Relaxed structures: I-42d CuInSe2(110) on Fm-3m Na2S(110)

2 cells of CuInSe2(110) on 3 of Na2S(110), with [1-10] along [1-1-2]; the film is strained by −3.1% and −3.4% in the plane and +3.3% along its normal. The learned potential PET-MAD placed the film on the substrate, for up to three pairs of terminations. DFT then relaxed up to 6 Å on each side of the interface, with the rest of the substrate held and the rest of the film rigid, and the same atoms of each slab alone.

The interface (22 Cu, 22 In, 48 Na, 24 S and 44 Se atoms), relaxed in r2SCAN+rVV10:
160
Lattice="4.5791 6.4759 0 -9.1583 6.4759 0 0 0 53.76" pbc="T T F"
Na 0.003 1.747 6.941
Na -4.575 4.723 6.948
Na 0.004 4.723 6.948
Na -4.576 8.223 6.941
Na 0.003 8.223 6.941
Na -4.575 11.199 6.948
S -2.285 3.237 6.97
S -6.864 9.713 6.97
S -2.285 9.713 6.97
S 0 0.001 9.122
S -4.579 6.477 9.122
S 0 6.477 9.122
Na -2.289 1.627 9.202
Na -2.29 4.849 9.2
Na 2.289 4.849 9.2
Na -6.868 8.103 9.202
Na -2.289 8.103 9.202
Na -2.29 11.325 9.2
Na 0 1.619 11.47
S -2.29 3.238 11.47
S 2.29 3.238 11.47
Na -4.579 4.857 11.47
Na 0 4.857 11.47
Na -4.579 8.095 11.47
Na 0 8.095 11.47
S -2.29 9.714 11.47
Na -4.579 11.333 11.47
S 0 0 13.76
Na -2.29 1.619 13.76
Na -6.869 4.857 13.76
Na -2.29 4.857 13.76
Na 2.29 4.857 13.76
S -4.579 6.476 13.76
S 0 6.476 13.76
Na -6.869 8.095 13.76
Na -2.29 8.095 13.76
Na 0 1.619 16.049
S -2.29 3.238 16.049
S 2.29 3.238 16.049
Na -4.579 4.857 16.049
Na 0 4.857 16.049
Na -4.579 8.095 16.049
Na 0 8.095 16.049
S -2.29 9.714 16.049
Na -4.579 11.333 16.049
S 0 0 18.339
Na -2.29 1.619 18.339
Na -6.869 4.857 18.339
Na -2.29 4.857 18.339
Na 2.29 4.857 18.339
S -4.579 6.476 18.339
S 0 6.476 18.339
Na -6.869 8.095 18.339
Na -2.29 8.095 18.339
Na -4.557 4.744 20.406
Na -4.578 8.17 20.453
Na -0.068 8.115 20.637
S -2.303 9.735 20.599
Na 0.063 1.637 20.694
S -2.272 3.107 20.674
Na -0.062 4.848 20.674
Na -4.547 11.339 20.738
S 2.275 3.346 20.78
S -4.503 6.413 22.372
Na -6.535 4.81 22.924
Na -2.488 4.813 22.858
S -0.317 6.589 22.887
Na -6.595 8.022 22.916
Na -2.614 8.145 22.938
Na -2.216 1.633 23.128
S -9.026 6.48 23.073
Na 2.192 4.934 23.273
Se -0.75 3.421 25.096
Se -3.338 9.873 25.233
In -0.647 5.988 25.334
In -8.265 5.958 25.426
Se -5.761 6.791 25.441
Se 1.762 6.792 25.659
Cu -5.308 9.018 26.078
Cu -2.633 2.654 26.216
Cu -0.177 2.755 27.339
Cu -2.375 9.187 27.298
Se -4.554 3.348 27.362
Se -2.051 6.808 27.433
Se 2.228 3.356 27.546
In -4.506 5.936 27.498
Se 0.251 0.401 27.769
In 2.487 5.883 27.938
Se -3.213 9.978 29.445
Se -0.982 3.571 29.48
Cu -1.196 5.948 29.508
In -3.414 2.734 29.621
Cu -7.884 5.867 29.683
In -5.641 9.104 29.681
Se -5.61 6.543 29.778
Se 1.062 6.647 29.908
Se 0.065 0.13 31.617
Se -2.224 6.606 31.617
In 0.064 2.708 31.746
Cu -4.504 5.934 31.747
Cu 2.364 5.934 31.747
In -2.225 9.184 31.746
Se -4.372 3.563 31.876
Se 2.497 3.563 31.876
Se -5.519 6.802 33.731
Se 1.35 6.802 33.731
Cu -3.358 2.698 33.863
In -7.95 5.944 33.86
In -1.082 5.944 33.86
Cu -5.648 9.174 33.863
Se -1.078 3.366 33.988
Se -3.367 9.842 33.988
Se -4.514 3.368 35.845
Se 2.355 3.368 35.845
Cu 0.075 2.696 35.975
In -4.515 5.946 35.973
In 2.354 5.946 35.973
Cu -2.215 9.172 35.975
Se 0.207 0.325 36.103
Se -2.082 6.801 36.103
Se -0.94 3.564 37.958
Se -3.229 10.04 37.958
In -3.371 2.706 38.087
Cu -7.937 5.936 38.09
Cu -1.068 5.936 38.09
In -5.661 9.182 38.087
Se -5.657 6.604 38.215
Se 1.212 6.604 38.215
Se 0.065 0.13 40.072
Se -2.224 6.606 40.072
In 0.064 2.708 40.2
Cu -4.504 5.934 40.202
Cu 2.364 5.934 40.202
In -2.225 9.184 40.2
Se -4.372 3.563 40.331
Se 2.497 3.563 40.331
Se -5.495 6.789 42.185
Se 1.374 6.789 42.185
Cu -3.334 2.693 42.294
In -7.938 5.976 42.301
In -1.07 5.976 42.301
Cu -5.624 9.169 42.294
Se -1.057 3.394 42.472
Se -3.347 9.87 42.472
Se -4.586 3.298 44.241
Se 2.282 3.298 44.241
In -4.5 5.848 44.411
In 2.369 5.848 44.411
Se 0.17 0.399 44.486
Se -2.119 6.875 44.486
Cu -0.121 2.851 44.662
Cu -2.411 9.327 44.662
In -2.815 2.536 45.932
Cu -7.557 5.652 45.856
Cu -0.688 5.652 45.856
In -5.105 9.012 45.932
Se -5.532 6.595 46.656
Se 1.337 6.595 46.656
Se -0.748 3.561 46.842
Se -3.037 10.037 46.842

The strained slab of I-42d CuInSe2(110) alone (22 Cu, 22 In and 44 Se atoms), relaxed in r2SCAN+rVV10:
88
Lattice="4.5791 6.4759 0 -9.1583 6.4759 0 0 0 35.84" pbc="T T F"
Se -1.03 3.19 7.048
Se -3.32 9.666 7.049
Se -5.473 6.711 7.237
Se 1.396 6.711 7.237
In -7.613 5.489 7.94
In -0.745 5.489 7.94
Cu -2.974 2.448 8.038
Cu -5.264 8.924 8.038
Cu -0.14 2.833 9.22
Cu -2.43 9.309 9.22
Se -4.603 3.373 9.415
Se 2.265 3.373 9.415
In -4.422 5.964 9.482
In 2.447 5.964 9.482
Se 0.251 0.432 9.65
Se -2.038 6.908 9.65
Se -0.957 3.543 11.419
Se -3.246 10.019 11.419
In -3.391 2.681 11.601
Cu -7.932 5.923 11.601
Cu -1.063 5.923 11.601
In -5.681 9.157 11.601
Se -5.643 6.583 11.711
Se 1.225 6.583 11.711
Se 0.059 0.13 13.567
Se -2.231 6.606 13.567
In 0.058 2.708 13.695
Cu -4.511 5.935 13.697
Cu 2.358 5.935 13.697
In -2.231 9.184 13.695
Se -4.378 3.563 13.825
Se 2.49 3.563 13.825
Se -5.525 6.802 15.68
Se 1.344 6.802 15.68
Cu -3.364 2.698 15.812
In -7.957 5.944 15.809
In -1.088 5.944 15.809
Cu -5.654 9.174 15.812
Se -1.084 3.366 15.937
Se -3.374 9.842 15.937
Se -4.52 3.368 17.794
Se 2.348 3.368 17.794
Cu 0.068 2.697 17.924
In -4.521 5.946 17.922
In 2.348 5.946 17.922
Cu -2.221 9.172 17.924
Se 0.201 0.325 18.052
Se -2.089 6.801 18.052
Se -0.946 3.565 19.907
Se -3.236 10.04 19.907
In -3.378 2.706 20.036
Cu -7.944 5.936 20.04
Cu -1.075 5.936 20.04
In -5.667 9.182 20.036
Se -5.663 6.604 20.165
Se 1.205 6.604 20.165
Se 0.059 0.13 22.021
Se -2.231 6.606 22.021
In 0.058 2.708 22.149
In -2.231 9.184 22.149
Cu -4.511 5.935 22.151
Cu 2.358 5.935 22.151
Se -4.378 3.563 22.28
Se 2.49 3.563 22.28
Se -5.501 6.789 24.134
Se 1.367 6.789 24.134
Cu -3.341 2.693 24.243
In -7.945 5.976 24.25
In -1.076 5.976 24.25
Cu -5.63 9.169 24.243
Se -1.063 3.394 24.422
Se -3.353 9.87 24.422
Se -4.593 3.298 26.191
Se 2.276 3.298 26.191
Se 0.164 0.399 26.435
In -4.506 5.848 26.361
In 2.362 5.848 26.361
Se -2.126 6.875 26.435
Cu -0.127 2.851 26.611
Cu -2.417 9.327 26.611
Cu -7.563 5.652 27.805
Cu -0.694 5.652 27.805
In -2.822 2.536 27.881
In -5.111 9.012 27.881
Se -5.538 6.595 28.605
Se 1.33 6.595 28.605
Se -0.754 3.561 28.791
Se -3.043 10.037 28.791
